Relaxed point defects in BeZn3Te4 (I-42m)

Each is one defect in a periodic cell, named by the atoms that it adds and removes. Nearby atoms may have rearranged, and its site needn't be the most stable one. Unless it was free, the lattice is the bulk crystal's, which may come from another functional.

One Te vacancy (Be8Te31Zn24), relaxed in r2SCAN+rVV10:
63
Lattice="-11.9417 0 0 0 -11.9417 0 17.9125 17.9125 11.9211" pbc="T T T"
Be -5.945 -5.945 0.021
Zn -3.01 -3.01 0.01
Zn -2.96 -8.917 0.097
Be -0.027 -6.018 0.07
Zn -8.917 -2.96 0.097
Be -6.018 -0.027 0.07
Te 1.413 -4.567 1.443
Te -4.567 1.413 1.443
Te -1.221 -7.575 1.529
Te -7.341 -7.341 1.51
Te -4.552 -4.552 1.476
Te -1.433 -1.433 1.468
Te -7.575 -1.221 1.529
Zn 2.391 0.611 2.806
Zn 0.611 2.391 2.806
Zn -2.891 -6.061 2.945
Zn -6.061 -2.891 2.945
Zn 2.938 -5.971 3.047
Zn 0.05 -2.984 3.029
Zn -2.984 0.05 3.029
Zn -5.971 2.938 3.047
Te -1.567 -4.41 4.522
Te 4.392 -4.378 4.534
Te -4.41 -1.567 4.522
Te 1.595 -1.475 4.479
Te -1.475 1.595 4.479
Te 4.33 1.557 4.519
Te 1.557 4.33 4.519
Te -4.378 4.392 4.534
Be -2.985 -2.985 5.944
Be 2.97 -2.936 5.93
Zn 5.934 0.003 5.926
Be -2.936 2.97 5.93
Zn 0.003 5.934 5.926
Zn 5.958 5.958 5.939
Zn -0.021 -0.021 5.956
Be 3.008 3.008 5.978
Te 1.567 1.567 7.398
Te 7.549 1.557 7.359
Te 4.407 4.407 7.421
Te 10.378 4.39 7.4
Te 1.557 7.549 7.359
Te 7.536 7.536 7.361
Te 4.39 10.378 7.4
Te 10.361 10.361 7.408
Zn 5.969 2.937 8.932
Zn 2.937 5.969 8.932
Zn 8.931 5.971 8.905
Zn 5.971 8.931 8.905
Zn 11.955 8.956 8.947
Zn 8.956 11.955 8.947
Zn 11.948 2.97 8.956
Zn 2.97 11.948 8.956
Te 7.403 4.529 10.495
Te 13.328 4.56 10.528
Te 4.529 7.403 10.495
Te 10.513 7.356 10.5
Te 7.356 10.513 10.5
Te 13.368 10.517 10.531
Te 4.56 13.328 10.528
Te 10.517 13.368 10.531
Be 5.657 5.657 11.634
Zn 9.214 9.214 11.728
